Relaxed surfaces of Mn5V3Si16 (I4/mmm)

Miller indices refer to the conventional cell with roughly a = 6.1 Å, c = 15.0 Å. A slab's termination, or an adsorbate's site, needn't be the most stable one. Unless it was free, the lattice is the bulk crystal's, which may come from another functional.

A (110) slab (30 Mn, 96 Si and 18 V atoms), relaxed in r2SCAN with the first 48 atoms held:
144
Lattice="8.7315 0 0 0 14.9128 0 0 0 25.4848" pbc="T T F"
Si 4.29 1.234 11.643
Si 8.655 6.222 11.643
Si 8.655 8.69 11.643
Si 4.29 13.679 11.643
V 2.111 0 11.655
V 6.477 0 11.655
Si 8.665 1.234 11.667
Si 2.111 2.518 11.655
Si 6.477 2.519 11.655
Mn 4.294 3.728 11.655
Mn 8.66 3.728 11.655
Si 2.111 4.937 11.655
Si 6.477 4.938 11.655
Si 4.299 6.222 11.667
V 2.111 7.456 11.655
V 6.477 7.456 11.655
Si 4.299 8.69 11.667
Si 2.111 9.976 11.655
Si 6.477 9.974 11.655
Mn 4.294 11.185 11.655
Mn 8.66 11.185 11.655
Si 2.111 12.395 11.655
Si 6.477 12.393 11.655
Si 8.665 13.679 11.667
Mn 0 0 13.837
V 4.366 0 13.837
Si 2.171 1.234 13.833
Si 6.561 1.234 13.841
Si 0 2.537 13.837
Si 4.366 2.518 13.837
Mn 2.183 3.728 13.837
Mn 6.549 3.728 13.837
Si 0 4.938 13.837
Si 4.366 4.919 13.837
Si 2.195 6.222 13.841
Si 6.537 6.222 13.833
V 0 7.456 13.837
Mn 4.366 7.456 13.837
Si 2.195 8.69 13.841
Si 6.537 8.69 13.833
Si 0 9.974 13.837
Si 4.366 9.994 13.837
Mn 2.183 11.185 13.837
Mn 6.549 11.185 13.837
Si 0 12.376 13.837
Si 4.366 12.395 13.837
Si 2.171 13.679 13.833
Si 6.561 13.679 13.841
Si 8.631 1.226 7.233
Si 4.265 6.231 7.233
Si 4.265 8.682 7.233
Si 8.631 13.687 7.233
V 2.087 0 7.316
V 6.438 0 7.307
Si 4.256 1.225 7.294
Si 1.998 2.533 7.288
Si 6.367 2.541 7.294
Si 2.001 4.915 7.294
Si 6.364 4.923 7.288
Si 8.622 6.232 7.294
V 2.073 7.456 7.307
V 6.453 7.456 7.316
Si 8.622 8.681 7.294
Si 2.001 9.997 7.294
Si 6.364 9.99 7.288
Si 1.998 12.38 7.288
Si 6.367 12.372 7.294
Si 4.256 13.688 7.294
Mn 4.189 3.714 7.431
Mn 8.555 3.742 7.431
Mn 4.189 11.198 7.431
Mn 8.555 11.171 7.431
Mn 4.253 0 9.465
V 8.607 0 9.451
Si 2.067 1.234 9.451
Si 6.416 1.236 9.465
Si 4.226 2.521 9.492
Si 8.595 2.502 9.483
Mn 2.016 3.726 9.498
Mn 6.382 3.73 9.498
Si 8.591 4.935 9.492
Si 4.229 4.955 9.483
Si 2.05 6.22 9.465
Si 6.433 6.223 9.451
V 4.242 7.456 9.451
Mn 8.619 7.456 9.465
Si 2.05 8.693 9.465
Si 6.433 8.69 9.451
Si 4.229 9.958 9.483
Si 8.591 9.978 9.492
Mn 2.016 11.187 9.498
Mn 6.382 11.182 9.498
Si 4.226 12.391 9.492
Si 8.595 12.411 9.483
Si 2.067 13.679 9.451
Si 6.416 13.676 9.465
V 2.213 0 16.034
V 6.617 0 16.038
Si 0.048 1.239 16.024
Si 4.419 1.249 16.02
Si 2.23 2.503 16.015
Si 6.61 2.505 16.027
Mn 0.072 3.727 15.995
Mn 4.438 3.729 15.995
Si 2.244 4.951 16.027
Si 6.596 4.953 16.015
Si 0.054 6.207 16.02
Si 4.414 6.217 16.024
V 2.251 7.456 16.038
V 6.579 7.456 16.034
Si 0.054 8.706 16.02
Si 4.414 8.696 16.024
Si 2.244 9.961 16.027
Si 6.596 9.959 16.015
Mn 0.072 11.186 15.995
Mn 4.438 11.184 15.995
Si 2.23 12.41 16.015
Si 6.61 12.408 16.027
Si 0.048 13.674 16.024
Si 4.419 13.663 16.02
Mn 4.429 0 18.028
Mn 0.063 7.456 18.028
Mn 2.249 3.717 18.087
Mn 6.615 3.739 18.087
Mn 2.249 11.196 18.087
Mn 6.615 11.173 18.087
V 0.08 0 18.191
Si 0.036 2.543 18.203
Si 4.435 2.512 18.225
Si 0.069 4.944 18.225
Si 4.401 4.913 18.203
V 4.446 7.456 18.191
Si 0.069 9.968 18.225
Si 4.401 10 18.203
Si 0.036 12.369 18.203
Si 4.435 12.401 18.225
Si 2.326 1.207 18.268
Si 6.576 1.221 18.274
Si 2.211 6.236 18.274
Si 6.692 6.249 18.268
Si 2.211 8.677 18.274
Si 6.692 8.664 18.268
Si 2.326 13.705 18.268
Si 6.576 13.692 18.274

A (101) slab (20 Mn, 64 Si and 12 V atoms), relaxed in r2SCAN with the first 32 atoms held:
96
Lattice="6.2743 0 0 0 16.1017 0 0 0 24.9023" pbc="T T F"
Mn 1.569 0.59 11.049
Mn 4.706 0.59 11.049
V 0 4.616 11.049
V 3.137 4.616 11.049
Mn 1.569 8.641 11.049
Mn 4.706 8.641 11.049
V 0 12.667 11.049
V 3.137 12.667 11.049
Si 1.58 2.898 11.994
Si 4.694 2.898 11.994
Si 0 6.948 11.998
Si 3.137 6.948 11.998
Si 1.557 10.949 11.994
Si 4.717 10.949 11.994
Si 0 14.999 11.998
Si 3.137 14.999 11.998
Si 0 1.137 12.911
Si 3.137 1.121 12.904
Si 1.58 5.184 12.925
Si 4.694 5.184 12.925
Si 0 9.172 12.904
Si 3.137 9.188 12.911
Si 1.557 13.235 12.925
Si 4.717 13.235 12.925
V 0 3.471 13.861
Mn 3.137 3.471 13.861
Mn 1.569 7.496 13.861
Mn 4.706 7.496 13.861
Mn 0 11.522 13.861
V 3.137 11.522 13.861
Mn 1.569 15.547 13.861
Mn 4.706 15.547 13.861
Si 0 3.213 7.369
Si 3.137 3.163 7.379
Si 1.58 7.476 7.388
Si 4.695 7.476 7.388
Si 0 11.214 7.379
Si 3.137 11.264 7.369
Si 1.558 15.527 7.388
Si 4.717 15.527 7.388
V 0 5.732 8.164
V 3.137 13.783 8.164
Mn 3.137 5.767 8.291
Mn 0 13.818 8.291
Mn 1.562 1.68 8.383
Mn 4.712 1.68 8.383
Mn 1.575 9.731 8.383
Mn 4.699 9.731 8.383
Si 1.579 4.058 9.116
Si 4.695 4.058 9.116
Si 1.558 12.109 9.116
Si 4.716 12.109 9.116
Si 0 0.04 9.197
Si 3.137 0.028 9.172
Si 0 8.079 9.172
Si 3.137 8.091 9.197
Si 0 2.284 10.094
Si 3.137 2.28 10.093
Si 1.562 6.334 10.078
Si 4.712 6.334 10.078
Si 0 10.33 10.093
Si 3.137 10.335 10.094
Si 1.575 14.385 10.078
Si 4.699 14.385 10.078
Si 1.586 1.764 14.814
Si 4.688 1.764 14.814
Si 0 5.809 14.806
Si 3.137 5.819 14.81
Si 1.551 9.815 14.814
Si 4.724 9.815 14.814
Si 0 13.87 14.81
Si 3.137 13.86 14.806
Si 0 0.015 15.723
Si 3.137 0.009 15.73
Si 0 8.06 15.73
Si 3.137 8.066 15.723
Si 1.586 4.048 15.787
Si 4.689 4.048 15.787
Si 1.551 12.099 15.787
Si 4.723 12.099 15.787
Mn 1.573 6.413 16.492
Mn 4.702 6.413 16.492
Mn 1.565 14.463 16.492
Mn 4.71 14.463 16.492
V 0 2.364 16.68
V 3.137 2.368 16.712
V 0 10.419 16.712
V 3.137 10.414 16.68
Si 1.564 0.579 17.516
Si 4.71 0.579 17.516
Si 0 4.934 17.495
Si 3.137 4.902 17.526
Si 1.573 8.63 17.516
Si 4.701 8.63 17.516
Si 0 12.953 17.526
Si 3.137 12.985 17.495

A (103) slab (30 Mn, 96 Si and 18 V atoms), relaxed in r2SCAN with the first 48 atoms held:
144
Lattice="6.2743 0 0 0 23.5425 0 0 0 24.2413" pbc="T T F"
Si 0 7.839 11.126
Si 3.137 7.85 11.14
Si 0 19.622 11.14
Si 3.137 19.61 11.126
V 0 0.025 11.166
V 3.137 0.025 11.166
Si 1.58 1.985 11.156
Si 4.694 1.985 11.156
Si 0 3.97 11.193
Si 3.137 3.981 11.206
Mn 1.569 5.91 11.166
Mn 4.706 5.91 11.166
Si 1.557 9.835 11.176
Si 4.717 9.835 11.176
V 0 11.796 11.166
V 3.137 11.796 11.166
Si 1.557 13.756 11.156
Si 4.717 13.756 11.156
Si 3.137 15.741 11.193
Si 0 15.752 11.206
Mn 1.569 17.681 11.166
Mn 4.706 17.681 11.166
Si 1.58 21.607 11.176
Si 4.694 21.607 11.176
Si 0 1.619 13.115
Si 3.137 1.619 13.115
Mn 1.569 3.561 13.09
Mn 4.706 3.561 13.09
Si 0 5.502 13.065
Si 3.137 5.502 13.065
Si 1.557 7.494 13.093
Si 4.717 7.494 13.093
Mn 0 9.446 13.09
V 3.137 9.446 13.09
Si 1.557 11.399 13.086
Si 4.717 11.399 13.086
Si 0 13.391 13.115
Si 3.137 13.391 13.115
Mn 1.569 15.332 13.09
Mn 4.706 15.332 13.09
Si 0 17.273 13.065
Si 3.137 17.273 13.065
Si 1.58 19.265 13.093
Si 4.694 19.265 13.093
V 0 21.218 13.09
Mn 3.137 21.218 13.09
Si 1.58 23.17 13.086
Si 4.694 23.17 13.086
Si 3.137 0.762 7.186
Si 0 12.533 7.186
Si 1.71 2.751 7.281
Si 4.564 2.751 7.281
V 3.137 4.787 7.322
Si 1.509 6.679 7.335
Si 4.766 6.679 7.335
Si 3.137 8.64 7.304
Si 0 8.683 7.258
Si 1.427 14.522 7.281
Si 4.847 14.522 7.281
V 0 16.558 7.322
Si 1.629 18.45 7.335
Si 4.646 18.45 7.335
Si 0 20.411 7.304
Si 3.137 20.454 7.258
Si 0 0.672 7.368
V 0 4.682 7.393
Mn 1.562 10.587 7.376
Mn 4.712 10.587 7.376
Si 3.137 12.443 7.368
V 3.137 16.453 7.393
Mn 1.575 22.358 7.376
Mn 4.7 22.358 7.376
Si 1.617 0.439 9.229
Si 4.658 0.439 9.229
V 0 2.386 9.167
Si 1.606 4.325 9.231
Si 4.668 4.325 9.231
Si 3.137 6.338 9.235
Si 0 10.163 9.239
Si 3.137 10.16 9.236
Si 1.521 12.21 9.229
Si 4.754 12.21 9.229
V 3.137 14.157 9.167
Si 1.531 16.097 9.231
Si 4.744 16.097 9.231
Si 0 18.109 9.235
Si 0 21.932 9.236
Si 3.137 21.934 9.239
Mn 3.137 2.391 9.275
Si 0 6.286 9.273
Mn 1.56 8.234 9.25
Mn 4.714 8.234 9.25
Mn 0 14.162 9.275
Si 3.137 18.058 9.273
Mn 1.577 20.005 9.25
Mn 4.697 20.005 9.25
Mn 1.573 1.224 15.014
Mn 4.701 1.224 15.014
Si 0 3.127 14.978
Si 3.137 3.135 15.023
Si 1.585 5.146 15.026
Si 4.689 5.146 15.026
V 0 7.085 15.034
V 3.137 7.087 15.045
Si 1.548 9.04 15.02
Si 4.726 9.04 15.02
Si 0 11.077 15.038
Si 3.137 11.07 15.016
Mn 1.564 12.995 15.014
Mn 4.71 12.995 15.014
Si 0 14.906 15.023
Si 3.137 14.898 14.978
Si 1.552 16.917 15.026
Si 4.722 16.917 15.026
V 0 18.858 15.045
V 3.137 18.856 15.034
Si 1.589 20.811 15.02
Si 4.685 20.811 15.02
Si 0 22.841 15.016
Si 3.137 22.848 15.038
Mn 0 4.718 16.847
Mn 3.137 16.489 16.847
Si 1.547 2.76 16.94
Si 4.727 2.76 16.94
Mn 1.572 10.65 16.881
Mn 4.702 10.65 16.881
Si 1.59 14.531 16.94
Si 4.685 14.531 16.94
Mn 1.565 22.421 16.881
Mn 4.71 22.421 16.881
Si 0 0.802 16.994
Si 3.137 0.794 17.007
V 3.137 4.713 16.961
Si 1.559 6.685 17.033
Si 4.716 6.685 17.033
Si 0 8.719 16.986
Si 3.137 8.75 16.96
Si 0 12.565 17.007
Si 3.137 12.574 16.994
V 0 16.484 16.961
Si 1.578 18.456 17.033
Si 4.696 18.456 17.033
Si 0 20.521 16.96
Si 3.137 20.49 16.986

A (102) slab (30 Mn, 96 Si and 18 V atoms, net moment 6.8 μB), relaxed in r2SCAN with the first 56 atoms held:
144
Lattice="6.2743 0 0 0 19.2324 0 0 0 28.3352" pbc="T T F"
Si 0 3.87 11.626
Si 3.137 3.87 11.626
Si 0 13.487 11.627
Si 3.137 13.501 11.638
Si 1.557 1.912 11.997
Si 4.717 1.912 11.997
Si 1.58 11.535 11.988
Si 4.694 11.535 11.988
Mn 0 0 12.39
V 3.137 0 12.39
V 0 9.616 12.39
V 3.137 9.616 12.39
Si 1.58 7.697 12.792
Si 4.694 7.697 12.792
Si 1.557 17.32 12.784
Si 4.717 17.32 12.784
Si 3.137 5.732 13.142
Si 0 5.745 13.154
Si 0 15.363 13.155
Si 3.137 15.363 13.155
Mn 1.569 3.849 13.567
Mn 4.706 3.849 13.567
Mn 1.569 13.466 13.567
Mn 4.706 13.466 13.567
Si 0 1.967 13.993
Si 3.137 1.954 13.981
Si 0 11.569 13.98
Si 3.137 11.569 13.98
Si 1.557 0.002 14.343
Si 4.717 0.002 14.343
Si 1.58 9.611 14.351
Si 4.694 9.611 14.351
V 0 7.699 14.745
Mn 3.137 7.699 14.745
V 0 17.315 14.745
V 3.137 17.315 14.745
Si 1.58 5.787 15.138
Si 4.694 5.787 15.138
Si 1.557 15.396 15.146
Si 4.717 15.396 15.146
Si 0 3.829 15.509
Si 3.137 3.829 15.509
Si 0 13.431 15.497
Si 3.137 13.444 15.508
Mn 1.569 1.932 15.922
Mn 4.706 1.932 15.922
Mn 1.569 11.548 15.922
Mn 4.706 11.548 15.922
Si 0 0.035 16.335
Si 3.137 0.035 16.335
Si 0 9.653 16.336
Si 3.137 9.666 16.347
Si 1.58 7.701 16.697
Si 4.694 7.701 16.697
Si 1.557 17.31 16.705
Si 4.717 17.31 16.705
Si 1.592 5.755 7.347
Si 4.683 5.755 7.347
Si 1.495 15.419 7.344
Si 4.78 15.419 7.344
V 3.137 3.825 7.668
V 3.137 13.524 7.69
Mn 0 3.911 7.794
V 0 13.388 7.755
Si 1.483 1.934 7.964
Si 4.791 1.934 7.964
Si 1.767 11.49 8.042
Si 4.507 11.49 8.042
Si 3.137 9.446 8.266
Si 0 19.097 8.399
Si 3.137 19.001 8.52
Si 0 9.389 8.578
Mn 1.583 7.616 8.945
Mn 4.692 7.616 8.945
Mn 1.538 17.229 8.985
Mn 4.736 17.229 8.985
Si 3.137 15.439 9.223
Si 0 5.817 9.266
Si 3.137 5.782 9.26
Si 0 15.388 9.288
Si 1.581 3.819 9.634
Si 4.694 3.819 9.634
Si 1.617 13.441 9.639
Si 4.657 13.441 9.639
V 0 11.504 9.94
V 0 1.91 10.024
V 3.137 1.881 9.979
Mn 3.137 11.558 10.088
Si 1.648 9.624 10.391
Si 4.626 9.624 10.391
Si 1.525 19.219 10.421
Si 4.75 19.219 10.421
Si 3.137 7.64 10.824
Si 0 7.652 10.818
Si 0 17.251 10.81
Si 3.137 17.269 10.8
Mn 1.577 5.742 11.25
Mn 4.697 5.742 11.25
Mn 1.564 15.349 11.252
Mn 4.71 15.349 11.252
V 0 5.778 17.092
V 3.137 5.788 17.089
Mn 0 15.396 17.087
V 3.137 15.396 17.102
Si 1.56 3.855 17.508
Si 4.715 3.855 17.508
Si 1.551 13.49 17.504
Si 4.724 13.49 17.504
Si 3.137 1.918 17.842
Si 0 1.905 17.919
Si 0 11.536 17.883
Si 3.137 11.533 17.896
Mn 1.569 0.049 18.275
Mn 4.706 0.049 18.275
Mn 1.569 9.652 18.273
Mn 4.706 9.652 18.273
Si 0 7.752 18.673
Si 3.137 7.752 18.66
Si 0 17.382 18.68
Si 3.137 17.379 18.659
Si 1.553 5.736 19.094
Si 4.721 5.736 19.094
Si 1.553 15.381 19.107
Si 4.721 15.381 19.107
Mn 3.137 3.888 19.358
V 0 3.837 19.501
V 0 13.496 19.466
V 3.137 13.504 19.473
Si 1.644 2.001 19.842
Si 4.63 2.001 19.842
Si 1.551 11.57 19.841
Si 4.723 11.57 19.841
Si 3.137 0.04 20.282
Si 0 0.053 20.257
Si 0 9.609 20.289
Si 3.137 9.631 20.271
Mn 1.574 17.378 20.543
Mn 4.701 17.378 20.543
Mn 1.579 7.702 20.567
Mn 4.695 7.702 20.567
Si 3.137 5.833 20.973
Si 0 5.857 21.046
Si 0 15.532 21.02
Si 3.137 15.546 21.021
